Relaxed structures from a DFT study of one CO molecule in amorphous SiO2 of low density

They can include metastable forms, forms that only their symmetry keeps from distorting, and reference structures, such as a clean host or a free molecule. Many lattices were held, and may come from another functional. Learned potentials proposed many of the starting structures, and made any amorphous part.

A cell of the film with one added CO (1 C, 73 O and 36 Si atoms), relaxed in r2SCAN+rVV10:
110
Lattice="12.4494 0.5335 -0.5064 0.535 12.3085 0.1234 -0.499 0.114 12.1183" pbc="T T T"
O 5.043 5.573 -0.114
O 7.409 6.516 -0.079
O 11.634 1.937 0.015
Si 7.798 3.309 0.096
Si 4.285 9.179 0.119
Si 11.595 10.522 0.082
Si 10.791 3.236 0.468
O 9.223 2.835 0.723
O 11.188 6.384 0.695
Si 6.357 5.67 0.837
O 2.931 9.698 0.831
O 10.371 10.097 1.046
O 6.973 4.208 1.166
Si 2.068 6.28 1.314
O 1.244 7.677 1.269
O 5.186 8.568 1.317
O 0.451 10.144 1.54
O 11.489 3.992 1.737
Si 1.706 9.164 1.73
Si 12.003 5.541 1.84
O 1.148 5.147 2.01
O 3.443 6.604 2.119
O 6.039 6.351 2.272
Si 4.83 7.413 2.409
Si 10.303 9.885 2.646
O 11.275 8.676 3.099
O 8.754 9.604 3.068
O 11.717 6.125 3.316
O 2.153 9.089 3.272
O 10.8 11.222 3.444
O 4.642 8.134 3.833
Si 11.695 7.519 4.144
O 3.977 10.673 4.138
O 6.65 10.918 4.09
Si 3.43 9.144 4.253
Si 7.973 10.042 4.418
O 9.542 0.946 4.856
Si 5.275 11.247 4.895
Si 10.402 11.673 4.949
O 4.697 0.532 5.08
O 0.701 7.255 5.3
O 10.592 7.484 5.329
O 7.518 8.773 5.295
O 9.026 10.892 5.335
O 7.036 1.644 5.58
O 2.935 8.66 5.696
O 9.021 3.337 5.791
Si 8.621 1.771 5.888
O 11.576 11.313 5.993
Si 5.617 1.23 6.231
O 5.234 10.458 6.318
Si 1.716 7.881 6.403
Si 10.214 7.056 6.84
O 4.857 2.51 6.852
O 7.56 5.29 6.852
O 10.12 5.441 6.938
Si 7.46 8.488 6.885
O 0.422 2.357 6.986
Si 8.891 4.409 6.993
C 11.922 2.817 7.097
O 6.22 7.469 7.148
Si 12.493 10.806 7.207
O 2.329 6.668 7.288
O 8.865 7.804 7.309
O 0.95 9.015 7.261
O 8.913 1.221 7.396
O 6.421 12.42 7.515
O 5.203 5.012 7.723
Si 5.99 10.86 7.693
Si 6.451 6.003 7.784
O 7.243 9.833 7.782
O 2.938 4.039 7.947
O 11.38 7.456 7.861
Si 4.5 3.588 8.005
O 0.967 11.49 8.31
O 8.776 3.616 8.401
Si 2.405 5.504 8.419
O 11.606 10.283 8.475
Si 8.682 2.039 8.784
O 0.904 5.286 8.973
O 5.004 10.728 8.955
O 7.221 1.639 9.347
O 6.851 6.281 9.326
O 4.947 2.959 9.44
Si -0.091 6.413 9.539
O 3.35 5.989 9.646
Si 12.393 9.703 9.783
O 9.825 1.744 9.855
Si 1.392 11.673 9.884
O 0.68 7.762 9.999
O 2.952 12.08 10.006
Si 5.85 1.824 10.191
Si 4.478 11.556 10.244
O 11.633 6.366 10.319
O 4.95 0.489 10.351
O -0.105 0.426 10.527
O 9.087 6.589 10.638
O 1.134 10.232 10.601
Si 7.594 5.987 10.71
Si 10.939 1.115 10.823
O 7.585 4.375 10.926
O 11.361 9.549 11.021
Si 3.36 6.436 11.185
O 3.514 8.054 11.226
O 10.348 4.383 11.343
Si 10.434 5.994 11.285
O 4.493 10.536 11.5
O 10.846 12.03 11.451
O 6.331 2.237 11.691
O 1.987 5.963 11.927

A cell of the film with one added CO (1 C, 73 O and 36 Si atoms), relaxed in r2SCAN+rVV10:
110
Lattice="12.4494 0.5335 -0.5064 0.535 12.3085 0.1234 -0.499 0.114 12.1183" pbc="T T T"
O 7.369 6.506 -0.157
O 11.577 1.905 -0.047
Si 7.758 3.299 0.029
Si 4.252 9.177 0.042
Si 11.554 10.507 0.003
Si 10.752 3.219 0.395
O 11.159 6.364 0.611
O 9.181 2.828 0.658
Si 6.319 5.663 0.764
O 2.894 9.69 0.753
O 10.334 10.08 0.97
O 6.932 4.2 1.096
Si 2.032 6.282 1.239
O 1.203 7.673 1.201
O 5.152 8.568 1.243
O 0.412 10.142 1.457
O 11.463 3.976 1.656
Si 1.668 9.162 1.654
Si 11.975 5.525 1.758
O 1.121 5.139 1.932
O 3.408 6.604 2.042
O 6.003 6.349 2.198
Si 4.794 7.413 2.334
Si 10.266 9.867 2.57
O 11.238 8.659 3.023
O 8.717 9.586 2.991
O 11.689 6.109 3.234
O 2.113 9.092 3.196
O 10.762 11.204 3.368
O 4.602 8.132 3.758
O 6.613 10.901 4.01
Si 11.66 7.5 4.066
O 3.938 10.669 4.069
Si 3.389 9.141 4.179
Si 7.936 10.026 4.34
O 9.503 0.93 4.778
Si 5.242 11.237 4.82
Si 10.364 11.657 4.872
O 4.67 0.523 5.001
O 0.663 7.242 5.226
O 10.554 7.456 5.248
O 7.484 8.759 5.22
O 8.986 10.879 5.257
O 7.005 1.645 5.51
O 2.894 8.653 5.62
O 9.005 3.322 5.725
Si 8.592 1.76 5.813
O 11.534 11.292 5.917
Si 5.586 1.223 6.154
O 5.203 10.451 6.245
Si 1.677 7.87 6.329
O 4.819 2.5 6.772
O 7.521 5.274 6.775
Si 10.183 7.039 6.765
Si 7.431 8.478 6.811
Si 8.854 4.397 6.921
O 10.084 5.427 6.881
O 6.191 7.461 7.075
Si 12.452 10.791 7.133
O 2.293 6.656 7.213
O 8.837 7.794 7.234
O 0.912 9.003 7.189
O 8.885 1.21 7.322
O 6.392 12.413 7.438
O 5.161 5.008 7.633
Si 5.96 10.853 7.618
Si 6.414 5.992 7.706
O 7.213 9.825 7.706
O 11.358 7.443 7.774
Si 4.468 3.581 7.925
O 2.903 4.024 7.877
O 0.921 11.479 8.237
O 8.74 3.6 8.328
Si 2.374 5.493 8.345
O 11.565 10.265 8.4
Si 8.644 2.022 8.713
O 0.878 5.272 8.908
O 4.975 10.723 8.881
Si 12.325 6.931 8.955
O 6.812 6.261 9.249
O 7.192 1.615 9.286
O 4.937 2.962 9.354
O 3.321 5.981 9.571
Si 12.355 9.687 9.707
O 9.803 1.733 9.769
Si 1.351 11.659 9.808
O 0.643 7.747 9.926
O 2.912 12.066 9.923
Si 5.815 1.818 10.12
O 11.59 6.346 10.233
Si 4.44 11.552 10.166
O 4.905 0.49 10.271
O -0.137 0.41 10.466
O 1.095 10.216 10.524
Si 7.555 5.971 10.634
O 9.048 6.571 10.562
Si 10.9 1.096 10.751
O 7.543 4.361 10.855
O 11.324 9.53 10.947
Si 3.329 6.436 11.107
O 3.489 8.053 11.146
O 2.408 2.796 11.232
Si 10.397 5.971 11.204
O 10.3 4.361 11.265
O 4.458 10.536 11.426
O 10.797 12.008 11.362
C 1.334 3.051 11.505
O 6.29 2.228 11.623
O 1.951 5.974 11.849
O 4.503 5.68 11.934

A cell of the film with one added CO (1 C, 73 O and 36 Si atoms), relaxed in r2SCAN+rVV10:
110
Lattice="12.5069 0.0057 0.1266 0.0006 11.9632 -0.1631 0.1262 -0.1593 12.4645" pbc="T T T"
O 10.318 1.172 0.102
Si 12.268 10.335 0.191
O 6.274 5.5 0.25
O 3.686 3.167 0.593
Si 6.984 1.159 0.681
Si 3.842 1.566 0.709
Si 7.52 6.373 0.798
O 0.598 11.514 0.817
O 5.4 1.203 1.109
O 3.28 5.653 1.133
Si 2.506 7.069 1.119
Si 12.131 5.746 1.188
O 0.917 6.711 1.19
O 11.267 9.553 1.198
Si 9.778 1.103 1.648
O 8.571 5.412 1.565
O 2.809 0.969 1.781
O 8.16 1.329 1.782
O 10.898 6.546 1.862
O 7.061 7.52 1.861
O 12.27 4.324 1.965
Si 1.627 11.91 2.014
O 10.14 11.658 2.208
O 2.988 7.999 2.339
O 10.539 2.292 2.401
Si 10.29 10.053 2.398
O 8.805 9.399 2.451
O 2.317 10.553 2.538
Si 9.655 5.893 2.684
Si 11.301 3.561 3.021
Si 7.937 8.169 3.07
O 0.778 0.681 3.333
Si 2.442 9.157 3.324
O 10.19 4.634 3.537
O 8.974 7.026 3.61
O 11.032 9.587 3.748
O 0.99 8.663 3.814
O 12.228 3.045 4.218
C 1.903 5.633 4.298
O 6.957 8.569 4.285
Si 0.359 1.641 4.553
O 3.422 9.355 4.578
Si 12.178 9.08 4.75
O 2.751 5.999 4.961
O 1.623 2.006 5.486
O 11.758 0.878 5.552
O 11.722 7.789 5.604
O 12.518 10.325 5.747
O 9.982 11.007 5.81
Si 6.813 8.926 5.858
Si 3.747 9.494 6.149
O 7.431 10.413 6.062
Si 11.474 11.488 6.191
O 5.273 8.98 6.331
O 3.503 11.028 6.63
O 7.688 7.889 6.778
Si 8.768 10.839 6.846
Si 1.773 2.42 7.041
O 2.754 8.587 7.027
Si 11.747 7.252 7.134
O 1.881 4.01 7.22
O 12.329 5.734 7.242
O 3.058 1.584 7.57
O 10.219 7.283 7.644
O 8.583 0.276 7.769
O 11.556 11.752 7.789
O 0.48 1.982 7.924
Si 8.851 8.092 7.916
O 0.266 8.175 7.893
O 9.163 9.685 7.925
Si 3.02 0.016 8.007
Si 1.065 5.158 8.007
O 2.124 6.366 8.225
Si 1.864 7.97 8.208
O 1.525 11.659 8.413
Si 0.162 0.59 8.686
O 4.015 11.76 9.067
Si 8.404 0.444 9.353
O 0.506 4.603 9.443
O 8.351 7.623 9.365
O 7.94 1.972 9.566
O 2.309 8.628 9.636
O 7.312 11.307 9.668
O 9.712 0.135 10.209
O 12.15 0.918 10.318
O 5.486 1.613 10.385
O 6.628 4.076 10.364
O 6.168 6.694 10.474
Si 4.552 0.307 10.633
Si 6.826 2.5 10.597
O 1.009 6.751 10.737
Si 7.499 7.608 10.716
Si 0.713 5.181 10.938
Si 1.827 8.086 11.092
Si 6.821 10.671 11.077
O 5.241 10.961 11.133
Si 10.944 0.266 11.214
O 4.318 4.876 11.198
Si 5.874 5.26 11.171
O 7.122 9.109 11.163
O 11.471 10.774 11.482
O 3.483 0.782 11.745
O 1.883 4.35 11.71
O 0.914 9.163 11.841
O 8.312 6.927 11.95
O 7.331 2.226 12.108
O 11.963 5.183 12.094
O 2.968 7.67 12.172
O 7.467 11.514 12.305
Si 3.346 4.397 12.401

A cell of the film with one added CO (1 C, 73 O and 36 Si atoms), relaxed in r2SCAN+rVV10:
110
Lattice="12.5069 0.0057 0.1266 0.0006 11.9632 -0.1631 0.1262 -0.1593 12.4645" pbc="T T T"
O 10.315 1.183 0.11
Si 12.253 10.347 0.192
O 6.25 5.516 0.263
O 3.66 3.166 0.615
Si 6.977 1.171 0.682
Si 3.832 1.566 0.718
Si 7.497 6.391 0.803
O 0.589 11.522 0.819
O 5.393 1.213 1.112
O 3.262 5.654 1.141
Si 2.493 7.073 1.133
Si 12.114 5.759 1.189
O 0.902 6.719 1.203
O 11.238 9.577 1.193
O 8.548 5.43 1.57
Si 9.77 1.12 1.654
O 2.818 0.941 1.793
O 8.15 1.34 1.786
O 10.876 6.56 1.855
O 7.044 7.544 1.862
O 12.261 4.349 1.988
Si 1.609 11.912 2.025
O 10.133 11.682 2.225
O 10.523 2.317 2.405
O 2.971 8.002 2.353
Si 10.274 10.074 2.404
O 8.785 9.428 2.457
O 2.264 10.55 2.577
Si 9.635 5.915 2.683
Si 11.28 3.583 3.032
Si 7.919 8.196 3.071
O 0.759 0.72 3.318
Si 2.41 9.146 3.346
O 10.169 4.657 3.541
O 8.959 7.053 3.607
O 11.022 9.601 3.747
O 0.964 8.633 3.834
O 12.205 3.071 4.234
C 5.456 0.089 4.333
O 6.942 8.592 4.288
O 5.678 1.172 4.591
Si 0.343 1.663 4.551
O 3.388 9.341 4.601
Si 12.156 9.086 4.758
O 11.746 0.89 5.548
O 1.611 2.017 5.481
O 11.674 7.814 5.627
O 12.513 10.339 5.742
O 9.978 11.014 5.819
Si 6.801 8.952 5.859
O 7.426 10.437 6.067
Si 3.734 9.514 6.16
Si 11.47 11.501 6.192
O 5.263 9.01 6.339
O 3.49 11.054 6.626
O 7.678 7.913 6.775
Si 8.763 10.854 6.855
Si 1.765 2.444 7.032
O 2.753 8.613 7.058
O 1.868 4.035 7.207
Si 11.726 7.273 7.154
O 12.308 5.755 7.258
O 3.051 1.61 7.564
O 10.201 7.298 7.677
O 8.581 0.295 7.773
O 11.555 11.769 7.788
O 0.473 2.005 7.919
Si 8.83 8.109 7.925
O 0.254 8.196 7.901
O 9.147 9.701 7.938
Si 3.012 0.044 8.005
Si 1.052 5.176 8.008
O 2.109 6.384 8.229
Si 1.85 7.989 8.223
O 1.52 11.687 8.418
Si 0.156 0.615 8.686
O 4.011 11.788 9.063
Si 8.395 0.464 9.357
O 0.503 4.61 9.444
O 8.309 7.635 9.365
O 7.925 1.99 9.567
O 2.292 8.639 9.655
O 7.305 11.323 9.669
O 9.703 0.16 10.216
O 12.14 0.945 10.316
O 5.474 1.637 10.394
O 6.621 4.097 10.375
O 6.133 6.709 10.488
Si 4.541 0.328 10.634
Si 6.816 2.52 10.602
O 1.001 6.752 10.749
Si 7.467 7.622 10.72
Si 0.703 5.181 10.943
Si 1.812 8.089 11.108
Si 6.809 10.688 11.076
O 5.23 10.982 11.131
Si 10.939 0.286 11.215
O 4.301 4.866 11.21
Si 5.852 5.271 11.183
O 7.1 9.124 11.166
O 11.473 10.793 11.472
O 3.47 0.794 11.748
O 1.866 4.346 11.72
O 0.893 9.16 11.857
O 8.285 6.938 11.95
O 7.325 2.24 12.112
O 11.952 5.183 12.098
O 2.955 7.677 12.187
O 7.459 11.528 12.304
Si 3.328 4.394 12.415

A cell of the film with one added CO (1 C, 73 O and 36 Si atoms), relaxed in r2SCAN+rVV10:
110
Lattice="12.5069 0.0057 0.1266 0.0006 11.9632 -0.1631 0.1262 -0.1593 12.4645" pbc="T T T"
O 10.317 1.204 0.109
Si 12.246 10.356 0.18
O 6.262 5.5 0.253
O 3.665 3.166 0.607
Si 6.973 1.163 0.68
Si 3.827 1.565 0.729
Si 7.509 6.375 0.795
O 0.586 11.529 0.807
O 5.39 1.213 1.114
O 3.264 5.662 1.136
Si 2.493 7.081 1.134
Si 12.117 5.76 1.183
O 0.903 6.721 1.203
O 11.257 9.566 1.193
Si 9.771 1.119 1.649
O 8.559 5.413 1.564
O 2.806 0.959 1.81
O 8.152 1.348 1.776
O 10.879 6.556 1.852
O 7.054 7.527 1.856
O 12.259 4.342 1.966
Si 1.604 11.912 2.019
O 10.127 11.669 2.204
O 10.53 2.301 2.418
O 2.973 7.997 2.364
Si 10.283 10.065 2.396
O 8.798 9.407 2.454
O 2.265 10.543 2.548
Si 9.642 5.901 2.682
Si 11.293 3.574 3.024
Si 7.927 8.178 3.067
O 0.751 0.695 3.329
Si 2.419 9.155 3.345
O 10.183 4.647 3.539
O 8.961 7.033 3.608
O 11.033 9.601 3.742
O 0.982 8.647 3.859
O 12.237 3.073 4.216
O 6.944 8.573 4.281
Si 0.346 1.657 4.551
O 3.415 9.377 4.583
Si 12.161 9.097 4.766
O 11.729 0.908 5.543
O 1.61 1.997 5.491
O 11.678 7.823 5.632
O 12.503 10.356 5.746
O 9.965 11.024 5.799
Si 6.804 8.927 5.855
O 7.419 10.416 6.057
Si 3.743 9.512 6.154
Si 11.452 11.516 6.184
O 5.264 8.981 6.332
O 3.513 11.047 6.636
O 7.684 7.892 6.771
Si 8.756 10.843 6.839
Si 1.764 2.434 7.04
O 2.743 8.61 7.031
O 1.874 4.026 7.204
Si 11.731 7.269 7.154
O 12.318 5.751 7.252
O 3.048 1.599 7.578
O 10.207 7.284 7.677
O 8.565 0.275 7.768
O 11.528 11.785 7.781
O 0.469 2.006 7.927
Si 8.837 8.099 7.919
O 0.258 8.189 7.907
O 9.16 9.69 7.914
Si 3.004 0.029 8.007
Si 1.066 5.175 7.998
O 2.123 6.383 8.216
Si 1.859 7.987 8.213
O 1.499 11.667 8.38
Si 0.145 0.608 8.678
O 3.97 11.761 9.088
Si 8.377 0.45 9.349
O 0.52 4.617 9.44
O 8.314 7.65 9.364
O 7.858 1.965 9.528
O 2.312 8.638 9.642
O 9.729 4.7 9.74
O 7.308 11.296 9.68
C 10.142 3.706 10.104
O 9.691 0.196 10.213
O 12.155 0.919 10.317
O 5.43 1.622 10.403
O 6.597 4.075 10.365
O 6.147 6.696 10.48
Si 6.778 2.497 10.59
Si 4.514 0.303 10.651
O 1.024 6.757 10.744
Si 7.476 7.613 10.72
Si 0.719 5.19 10.939
Si 1.82 8.105 11.098
Si 6.805 10.67 11.088
O 5.225 10.964 11.138
Si 10.929 0.304 11.213
O 4.298 4.878 11.209
Si 5.854 5.263 11.176
O 7.095 9.107 11.185
O 11.434 10.802 11.486
O 1.868 4.345 11.722
O 3.453 0.767 11.775
O 0.885 9.183 11.817
O 8.299 6.923 11.944
O 7.319 2.215 12.088
O 11.959 5.2 12.086
O 2.95 7.703 12.196
O 7.45 11.512 12.317
Si 3.331 4.397 12.415

A cell of the film with one added CO (1 C, 73 O and 36 Si atoms), relaxed in r2SCAN+rVV10:
110
Lattice="12.5069 0.0057 0.1266 0.0006 11.9632 -0.1631 0.1262 -0.1593 12.4645" pbc="T T T"
O 10.319 1.174 0.108
Si 12.249 10.34 0.178
O 6.242 5.515 0.275
O 3.647 3.161 0.64
Si 6.98 1.167 0.679
Si 3.83 1.56 0.723
Si 7.491 6.389 0.812
O 0.582 11.518 0.804
O 5.396 1.215 1.106
O 3.257 5.655 1.146
Si 2.488 7.075 1.13
Si 12.111 5.757 1.192
O 0.897 6.722 1.204
O 11.238 9.566 1.182
O 8.544 5.427 1.573
Si 9.774 1.111 1.652
O 2.82 0.915 1.79
O 8.155 1.333 1.781
O 10.873 6.554 1.861
O 7.047 7.546 1.871
O 12.261 4.347 1.992
Si 1.597 11.902 2.017
O 10.139 11.672 2.222
O 2.975 8.002 2.349
O 10.527 2.309 2.4
Si 10.288 10.065 2.403
O 8.8 9.418 2.477
O 2.227 10.531 2.575
Si 9.631 5.905 2.688
Si 11.28 3.575 3.032
Si 7.925 8.187 3.082
O 0.75 0.72 3.305
Si 2.415 9.137 3.354
O 10.164 4.646 3.542
O 8.957 7.039 3.618
O 5.463 5.522 3.738
O 11.058 9.595 3.735
O 0.991 8.599 3.878
O 12.198 3.062 4.237
C 4.647 6.04 4.335
O 6.939 8.581 4.294
Si 0.335 1.651 4.547
O 3.42 9.368 4.583
Si 12.168 9.071 4.768
O 11.74 0.871 5.541
O 1.603 2.004 5.478
O 11.657 7.807 5.632
O 12.52 10.326 5.75
O 9.98 10.985 5.821
Si 6.801 8.937 5.868
O 7.423 10.422 6.072
Si 3.736 9.502 6.156
Si 11.47 11.484 6.192
O 5.262 8.991 6.345
O 3.493 11.037 6.636
O 7.677 7.894 6.78
Si 8.762 10.839 6.858
Si 1.757 2.432 7.028
O 2.739 8.596 7.032
O 1.861 4.023 7.204
Si 11.719 7.26 7.156
O 12.302 5.742 7.259
O 3.044 1.599 7.558
O 10.197 7.284 7.688
O 8.586 0.284 7.769
O 11.551 11.758 7.788
O 0.466 1.994 7.916
Si 8.826 8.095 7.933
O 0.25 8.183 7.9
O 9.14 9.688 7.946
Si 3.01 0.034 8.005
Si 1.049 5.164 8.006
O 2.107 6.372 8.223
Si 1.849 7.976 8.21
O 1.517 11.676 8.415
Si 0.153 0.604 8.684
O 4.007 11.792 9.066
Si 8.392 0.464 9.349
O 0.504 4.6 9.446
O 8.301 7.62 9.37
O 7.919 1.991 9.553
O 2.297 8.627 9.641
O 7.3 11.326 9.665
O 9.697 0.166 10.214
O 12.14 0.935 10.314
O 5.473 1.642 10.393
O 6.625 4.098 10.383
O 6.12 6.706 10.499
Si 4.539 0.335 10.634
Si 6.819 2.519 10.599
O 1.003 6.744 10.745
Si 7.456 7.617 10.725
Si 0.702 5.175 10.944
Si 1.813 8.085 11.096
Si 6.805 10.689 11.072
O 5.228 10.988 11.131
Si 10.936 0.279 11.211
O 4.3 4.849 11.221
Si 5.848 5.266 11.193
O 7.091 9.124 11.158
O 11.463 10.782 11.461
O 3.469 0.804 11.747
O 1.863 4.341 11.726
O 0.893 9.159 11.839
O 8.275 6.938 11.957
O 7.335 2.231 12.105
O 11.951 5.183 12.1
O 2.952 7.675 12.182
O 7.459 11.522 12.302
Si 3.322 4.386 12.426

A cell of the film with one added CO (1 C, 73 O and 36 Si atoms), relaxed in r2SCAN+rVV10:
110
Lattice="12.5069 0.0057 0.1266 0.0006 11.9632 -0.1631 0.1262 -0.1593 12.4645" pbc="T T T"
Si 3.243 4.591 0.029
O 6.332 5.508 0.236
Si 12.236 10.315 0.2
O 0.721 2.11 0.338
Si 6.976 1.178 0.64
Si 3.82 1.598 0.714
Si 7.537 6.454 0.746
O 3.547 3.193 0.77
O 0.536 11.477 0.865
O 5.398 1.28 1.063
Si 2.552 7.13 1.121
O 11.156 9.569 1.149
O 3.37 5.738 1.173
Si 12.153 5.841 1.29
O 0.971 6.755 1.268
O 8.645 5.542 1.479
Si 9.766 1.088 1.621
O 2.896 0.768 1.724
O 8.147 1.3 1.754
O 7.043 7.58 1.815
O 10.945 6.654 1.998
Si 1.579 11.93 2.024
O 12.258 4.416 2.072
O 10.522 2.35 2.269
O 3.005 8.139 2.286
O 10.155 11.69 2.263
Si 10.262 10.07 2.41
O 8.759 9.462 2.502
Si 9.638 5.977 2.691
O 2.085 10.594 2.757
Si 11.209 3.6 3.014
Si 7.874 8.216 3.061
O 0.792 0.938 3.198
Si 2.38 9.149 3.381
O 10.073 4.655 3.502
O 8.9 7.071 3.617
O 11.063 9.533 3.7
O 0.993 8.493 3.886
O 6.852 8.587 4.249
O 12.026 3.073 4.281
Si 0.314 1.72 4.51
O 3.4 9.329 4.604
Si 12.153 8.981 4.743
O 1.555 2.145 5.444
O 11.815 0.791 5.461
O 11.62 7.73 5.616
O 12.489 10.238 5.726
O 9.953 11.012 5.72
Si 6.763 8.941 5.827
O 7.401 10.424 6.003
Si 11.463 11.433 6.113
Si 3.714 9.501 6.171
O 5.243 8.999 6.362
O 3.472 11.041 6.627
O 7.662 7.896 6.71
Si 8.749 10.843 6.771
Si 1.703 2.467 7.018
O 2.718 8.6 7.051
Si 11.682 7.238 7.162
O 1.836 4.039 7.29
O 12.265 5.727 7.322
O 2.986 1.606 7.504
O 8.561 0.265 7.724
O 10.157 7.266 7.687
O 11.511 11.722 7.705
O 9.151 9.688 7.844
O 0.404 1.982 7.871
Si 8.794 8.106 7.874
O 0.209 8.193 7.877
Si 2.968 0.052 7.974
Si 1.016 5.179 8.081
Si 1.803 8.001 8.222
O 2.068 6.399 8.269
O 1.474 11.671 8.368
Si 0.094 0.575 8.611
O 3.961 -0.099 9.207
Si 8.367 0.392 9.31
O 8.215 7.696 9.308
O 0.483 4.625 9.529
O 8.005 1.944 9.558
O 2.241 8.686 9.641
O 7.209 11.31 9.6
O 9.636 -0.039 10.182
O 12.036 0.866 10.227
O 5.529 1.671 10.317
O 6.711 4.101 10.328
O 6.093 6.676 10.468
Si 4.523 0.427 10.591
Si 6.885 2.52 10.559
O 0.929 6.822 10.732
Si 7.386 7.654 10.668
Si 0.681 5.255 11.007
Si 6.717 10.71 11.028
Si 1.806 8.111 11.098
O 6.944 9.136 11.114
O 5.152 11.066 11.121
Si 10.884 0.161 11.154
Si 5.904 5.227 11.172
O 4.385 4.725 11.27
O 11.524 10.716 11.412
O 3.476 0.981 11.682
O 1.917 4.528 11.781
O 8.266 7.029 11.885
O 0.943 9.152 11.945
C 0.237 2.546 12.05
O 7.364 2.249 12.08
O 2.98 7.646 12.122
O 11.958 5.3 12.199
O 7.415 11.534 12.241
O 10.389 0.89 12.522

A cell of the film with one added CO (1 C, 73 O and 36 Si atoms), relaxed in r2SCAN+rVV10:
110
Lattice="12.5069 0.0057 0.1266 0.0006 11.9632 -0.1631 0.1262 -0.1593 12.4645" pbc="T T T"
Si 3.245 4.531 -0.014
O 10.355 1.169 0.143
Si 12.287 10.335 0.208
O 6.304 5.477 0.289
O 3.699 3.14 0.648
Si 7.013 1.135 0.712
Si 3.865 1.539 0.765
Si 7.551 6.354 0.828
O 0.625 11.507 0.839
O 5.43 1.189 1.145
O 3.307 5.64 1.169
Si 12.161 5.744 1.22
O 0.948 6.704 1.241
Si 2.539 7.059 1.168
O 11.285 9.552 1.214
O 8.604 5.396 1.595
Si 9.809 1.095 1.685
O 2.849 0.928 1.847
O 8.19 1.32 1.809
O 10.924 6.54 1.892
O 7.097 7.508 1.887
O 12.3 4.324 2.001
Si 1.641 11.886 2.053
O 10.168 11.651 2.248
O 10.567 2.284 2.444
O 3.019 7.975 2.398
Si 10.323 10.045 2.429
O 8.838 9.389 2.494
O 2.294 10.515 2.583
Si 9.684 5.883 2.716
Si 11.332 3.554 3.055
Si 7.966 8.158 3.101
O 0.789 0.673 3.359
Si 2.46 9.129 3.381
O 10.223 4.628 3.572
O 9.001 7.014 3.643
O 11.084 9.576 3.767
O 1.028 8.613 3.902
O 12.273 3.05 4.248
O 6.977 8.548 4.312
Si 0.385 1.635 4.582
O 3.457 9.359 4.618
Si 12.204 9.071 4.799
O 1.65 1.979 5.52
O 11.77 0.884 5.575
O 11.713 7.801 5.667
O 12.543 10.332 5.777
O 10.005 10.999 5.825
Si 6.84 8.905 5.886
O 7.46 10.392 6.083
Si 3.78 9.492 6.189
Si 11.492 11.492 6.214
O 5.302 8.964 6.368
O 3.543 11.025 6.674
O 7.72 7.869 6.802
Si 8.797 10.817 6.866
Si 1.8 2.414 7.069
O 2.78 8.586 7.063
O 1.912 4.006 7.238
Si 11.767 7.247 7.189
O 12.355 5.729 7.286
O 3.081 1.579 7.612
O 10.243 7.259 7.711
O 8.604 0.247 7.798
O 11.564 11.761 7.811
Si 8.874 8.075 7.949
O 0.295 8.167 7.941
O 9.202 9.664 7.94
Si 3.036 0.009 8.044
O 0.501 1.987 7.951
Si 1.103 5.153 8.034
Si 1.896 7.965 8.247
O 2.161 6.361 8.251
O 1.532 11.652 8.423
Si 0.176 0.592 8.708
O 4.005 11.741 9.123
Si 8.408 0.42 9.378
O 8.346 7.636 9.395
O 7.882 1.931 9.549
O 0.557 4.596 9.476
O 2.351 8.617 9.675
O 7.344 11.263 9.71
C 9.886 4.493 9.965
O 9.721 0.172 10.248
O 12.175 0.916 10.341
O 5.461 1.605 10.443
O 10.181 3.491 10.413
O 6.647 4.051 10.402
O 6.185 6.668 10.513
Si 6.817 2.469 10.622
Si 4.548 0.284 10.687
O 1.069 6.734 10.777
Si 7.512 7.589 10.752
Si 0.76 5.169 10.974
Si 1.864 8.083 11.133
Si 6.838 10.644 11.121
Si 10.964 0.277 11.242
O 4.342 4.844 11.245
Si 5.896 5.235 11.212
O 7.124 9.08 11.223
O 5.26 10.944 11.171
O 11.49 10.78 11.5
O 3.486 0.743 11.812
O 1.909 4.322 11.757
O 0.928 9.156 11.857
O 8.338 6.898 11.974
O 7.363 2.184 12.117
O 12.004 5.187 12.124
O 2.995 7.681 12.229
O 7.487 11.483 12.349
